Relaxed crystal structures

Ag3SnTe3 (R-3), relaxed in r2SCAN+rVV10:
{"group": "R-3", "cell": {"a": 7.675, "c": 25.228}, "sites": [["Ag", "18f", -0.011, 0.2947, 0.3603], ["Sn", "6c", 0, 0, 0.4439], ["Te", "18f", -0.0019, 0.6433, 0.418]]}

Ag3SnTe3 (R-3), relaxed in r2SCAN:
{"group": "R-3", "cell": {"a": 7.794, "c": 26.467}, "sites": [["Ag", "18f", -0.0058, 0.2987, 0.3588], ["Sn", "6c", 0, 0, 0.4453], ["Te", "18f", -0.0122, 0.6495, 0.4137]]}

AgGe2Te3 (C2/m), relaxed in r2SCAN+rVV10:
{"group": "C2/m", "cell": {"a": 7.146, "b": 12.554, "c": 7.94, "beta": 107.58}, "sites": [["Ag", "4g", 0, 0.1643, 0], ["Ge", "4h", 0, 0.3283, 0.5], ["Ge", "4i", 0.0544, 0, 0.659], ["Te", "4i", 0.2475, 0, 0.2252], ["Te", "8j", 0.2486, 0.1784, 0.7456]]}
